Relaxed surfaces of HfZrO4 (P21)

Miller indices refer to the conventional cell with roughly a = 5.0 Å, b = 5.1 Å, c = 5.3 Å, beta = 90.0°. A slab's termination, or an adsorbate's site, needn't be the most stable one. Unless it was free, the lattice is the bulk crystal's, which may come from another functional.

A (111) slab (16 Hf, 64 O and 16 Zr atoms), relaxed in r2SCAN with the first 40 atoms held:
96
Lattice="7.2957 0 0 0.3046 12.5043 0 0 0 26.8485" pbc="T T F"
O 2.965 2.931 11.249
O 6.765 9.183 11.249
O 4.965 0.548 11.317
O 1.47 6.8 11.317
O 6.74 3.904 11.637
O 3.244 10.156 11.637
Hf 4.918 2.653 12.07
Hf 1.423 8.905 12.07
Zr 1.156 2.731 12.168
Zr 4.956 8.983 12.168
Zr 7.053 5.922 12.259
Zr 3.558 12.174 12.259
O 1.445 0.605 12.363
Hf 3.291 5.99 12.364
O 5.245 6.857 12.363
Hf 7.091 12.242 12.364
O 1.621 4.816 12.904
O 5.421 11.068 12.904
O 6.588 1.766 13.01
O 3.093 8.018 13.01
O 4.379 4.305 13.123
O 0.883 10.557 13.123
O 3.831 1.395 13.424
O 0.336 7.647 13.424
O 6.765 5.058 14.211
O 3.269 11.31 14.211
O 1.47 2.675 14.279
O 5.27 8.927 14.279
O 3.244 6.031 14.599
O 7.044 12.283 14.599
Hf 1.423 4.78 15.032
Hf 5.223 11.032 15.032
Zr 4.956 4.858 15.13
Zr 1.461 11.11 15.13
Zr 7.053 1.797 15.221
Zr 3.558 8.049 15.221
Hf 3.291 1.865 15.326
O 5.245 2.732 15.325
Hf 7.091 8.117 15.326
O 1.749 8.984 15.325
O 0.26 2.487 7.957
O 6.325 0.194 8.366
O 5.024 4.661 8.38
O 3.001 6.956 8.364
O 1.575 10.949 8.356
O 3.049 1.783 8.504
O 6.807 8.027 8.55
Hf 0.885 0.786 8.861
O 5.051 10.782 9.012
O 1.478 4.688 9.157
Hf 4.867 6.734 9.183
Zr 1.172 6.899 9.246
Zr 7.109 10.134 9.248
Zr 4.6 0.591 9.265
Hf 6.85 3.732 9.299
Zr 3.36 3.751 9.251
Hf 3.164 10.239 9.517
O 5.137 2.619 9.937
O 1.597 8.939 9.962
O 6.658 5.913 10.057
O 3.107 12.215 10.097
O 4.341 8.401 10.213
O 0.47 2.004 10.362
O 3.857 5.465 10.516
O 0.301 11.631 10.542
O 1.68 0.632 15.845
O 5.383 6.959 15.898
O 3.106 3.889 15.985
O 4.482 0.208 16.114
O 0.983 6.445 16.088
O 6.798 10.088 16.051
O 0.335 3.543 16.373
O 4.015 9.942 16.354
O 6.842 1.023 17.146
O 5.307 4.78 17.185
O 3.248 7.507 17.276
O 1.484 11.071 17.37
O 7.079 7.999 17.517
O 3.198 1.873 17.587
Hf 1.561 0.673 17.944
Zr 5.033 0.707 18.07
Zr 1.413 6.808 18.086
Hf 5.233 6.874 18.08
Zr 3.717 3.976 18.159
Hf 3.368 9.925 18.231
Zr 7.206 9.956 18.174
Hf 7.167 3.786 18.289
O 1.781 4.769 18.266
O 3.506 11.936 18.686
O 5.323 2.703 18.823
O 5.052 8.932 18.78
O 6.313 11.596 18.834
O 6.927 5.847 18.875
O 0.912 2.215 19.029
O 1.658 8.973 18.957
O 4.038 5.707 19.177

A (11-1) slab (16 Hf, 64 O and 16 Zr atoms), relaxed in r2SCAN with the first 40 atoms held:
96
Lattice="7.2997 0 0 -0.3045 12.502 0 0 0 26.8442" pbc="T T F"
O 4.24 1.533 11.305
O 6.258 3.955 11.254
O 0.438 7.784 11.305
O 2.456 10.206 11.254
O 2.451 4.912 11.657
O 5.948 11.163 11.657
Zr 4.283 3.657 12.078
Zr 0.481 9.908 12.078
Hf 0.753 3.722 12.179
Hf 4.251 9.973 12.179
Hf 5.938 0.658 12.264
O 0.432 1.608 12.34
Hf 2.135 6.909 12.264
O 3.93 7.859 12.34
Zr 2.408 0.733 12.358
Zr 5.905 6.984 12.358
O 0.3 5.805 12.904
O 3.797 12.056 12.904
O 2.589 2.762 13.02
O 6.087 9.013 13.02
O 4.837 5.294 13.16
O 1.035 11.545 13.16
O 5.351 2.357 13.422
O 1.549 8.608 13.422
O 2.456 6.08 14.216
O 5.954 12.331 14.216
O 0.438 3.658 14.266
O 3.936 9.909 14.266
O 2.451 0.786 14.618
O 5.948 7.037 14.618
Zr 0.481 5.782 15.039
Zr 3.979 12.033 15.039
Hf 4.251 5.848 15.14
Hf 0.449 12.099 15.14
Hf 2.135 2.783 15.225
Hf 5.633 9.034 15.225
Zr 5.905 2.858 15.319
O 3.93 3.733 15.301
Zr 2.103 9.109 15.319
O 0.128 9.984 15.301
O 5.118 9.774 7.943
O 2.713 1.758 8.38
O 4.176 5.654 8.363
O 6.414 7.542 8.352
O 0.42 11.914 8.372
O 2.332 9.055 8.518
O 6.163 2.79 8.558
Zr 4.548 8.023 8.86
O 0.609 5.527 9.021
O 3.887 11.976 9.123
Zr 0.85 1.483 9.159
Hf 4.537 1.641 9.27
Hf 5.903 4.822 9.288
Hf 0.817 7.868 9.287
Hf 2.047 10.992 9.274
Zr 5.839 10.994 9.278
Zr 2.532 4.975 9.491
O 0.278 9.868 9.94
O 4.117 3.67 9.979
O 6.323 0.664 10.051
O 2.582 6.952 10.093
O 1.36 3.146 10.243
O 4.931 9.274 10.364
O 1.844 0.186 10.518
O 5.409 6.383 10.526
O 3.743 7.872 15.848
O 0.342 1.688 15.9
O 2.263 11.136 15.992
O 4.716 1.187 16.111
O 6.187 4.835 16.062
O 0.918 7.451 16.151
O 1.673 4.646 16.348
O 5.037 10.76 16.374
O 5.883 8.319 17.153
O 0.078 11.995 17.176
O 2.476 2.267 17.297
O 4.214 5.788 17.35
O 5.909 2.748 17.507
O 2.208 9.132 17.602
Zr 3.86 7.917 17.966
Zr 0.466 1.6 18.108
Hf 4.3 1.557 18.073
Hf 0.374 7.947 18.08
Hf 1.668 11.196 18.133
Zr 2.329 4.645 18.24
Hf 5.791 4.695 18.156
Zr 5.526 11.019 18.298
O 3.573 12.028 18.252
O 2.17 6.681 18.681
O 0.606 3.701 18.786
O 6.649 6.359 18.81
O 0.111 9.926 18.842
O 6.035 0.592 18.877
O 4.079 3.71 18.97
O 4.489 9.455 19.071
O 1.606 0.405 19.192

A (102) slab (10 Hf, 40 O and 10 Zr atoms), relaxed in r2SCAN:
60
Lattice="5.0785 0 0 0 11.3907 0 0 0 25.8937" pbc="T T F"
O 0.121 3.394 7.332
O 0.327 9.211 7.382
Zr 1.143 4.941 7.986
O 4.997 6.522 8.132
Hf 4.289 10.577 8.205
O 0.379 0.792 8.325
O 2.404 6.683 8.327
O 2.948 0.874 8.458
O 2.895 4.199 8.729
Zr 4.126 2.503 8.775
Hf 1.143 8.158 8.876
O 2.821 9.479 9.072
Hf 3.714 6.032 9.731
O 0.329 4.619 9.817
O 0.26 10.06 9.882
Zr 1.515 0.545 10.021
O 0.157 2.134 10.476
O 5.001 7.519 10.522
O 2.666 2.236 10.736
O 2.456 7.589 10.773
Zr 3.726 9.207 11.105
O 3.144 11.159 11.136
Hf 1.333 3.721 11.423
O 3.012 4.95 11.379
O 0.627 0.311 12.108
Hf 3.927 1.429 12.206
O 0.512 5.432 12.435
Zr 1.248 7.318 12.478
O 0.006 9.002 12.705
O 0.009 3.022 12.941
O 2.548 9.141 12.953
O 2.545 3.161 13.189
Zr 3.787 4.845 13.416
O 3.052 6.732 13.458
Hf 1.388 10.735 13.688
O 3.166 0.462 13.785
O 0.472 7.214 14.515
Hf 3.873 8.442 14.47
O 0.605 1.004 14.757
Zr 1.187 2.957 14.789
O 4.996 4.575 15.121
O 0.127 9.927 15.157
O 2.461 4.644 15.372
O 2.697 10.03 15.418
Zr 4.054 0.227 15.873
O 2.799 2.103 16.012
O 2.868 7.545 16.077
Hf 1.175 6.132 16.163
O 0.282 2.684 16.822
Hf 3.682 4.005 17.018
Zr 1.587 9.66 17.118
O 0.356 7.964 17.165
O 0.409 11.29 17.436
O 4.943 5.481 17.567
O 2.918 11.371 17.569
Hf 1.75 1.587 17.688
O 2.458 5.641 17.762
Zr 3.682 7.222 17.908
O 2.866 2.952 18.511
O 2.66 8.769 18.562

A (11-2) slab (10 Hf, 40 O and 10 Zr atoms), relaxed in r2SCAN with the first 24 atoms held:
60
Lattice="7.163 0 0 0.0363 8.8924 0 0 0 26.5017" pbc="T T F"
Zr 5.442 1.371 11.403
O 1.949 3.386 11.568
Zr 1.747 1.268 11.736
O 5.279 8.038 11.742
O 6.056 3.297 12.149
O 0.656 5.471 12.222
O 1.984 8.126 12.436
O 3.743 1.434 12.529
O 3.754 4.942 12.462
Hf 7.145 7.363 12.534
O 7.05 0.703 12.638
Hf 3.689 7.061 12.731
Zr 1.88 4.257 13.525
O 5.549 6.272 13.689
O 1.68 2.031 13.864
Zr 5.348 4.154 13.858
O 2.494 6.182 14.27
O 4.256 8.357 14.343
O 5.548 2.119 14.557
O 0.181 4.32 14.65
O 0.192 7.828 14.583
Hf 3.547 1.356 14.656
O 3.488 3.589 14.759
Hf 0.091 1.054 14.853
O 5.761 1.653 7.423
O 2.192 1.694 7.681
O 0.592 8.072 7.9
Hf 0.375 1.145 8.344
Hf 4.057 1.189 8.305
O 3.791 7.983 8.382
Zr 1.803 7.27 9.211
O 1.782 5.016 9.472
O 5.642 0.367 9.61
Zr 5.237 7.243 9.74
O 4.068 2.478 9.942
O 5.438 5.055 9.863
O 1.793 0.29 9.958
O 0.095 2.331 10.087
O 0.07 6.996 10.349
Hf 3.476 4.405 10.501
Hf 0.092 4.333 10.626
O 3.464 6.617 10.586
Zr 5.467 7.161 15.783
O 2.005 0.28 15.924
O 5.294 4.943 15.922
Zr 1.864 7.025 16.012
O 6.029 0.154 16.388
O 0.364 2.345 16.462
O 3.868 1.967 16.575
Hf 7.157 4.331 16.737
O 1.998 4.938 16.672
O 7.177 6.482 16.836
O 3.736 7.064 16.781
Hf 3.753 3.917 17.006
Zr 6.027 1.391 18.013
O 5.696 3.504 17.998
Zr 2.52 1.244 18.091
O 2.678 3.128 18.499
O 4.306 0.727 18.842
O 0.616 0.847 18.765
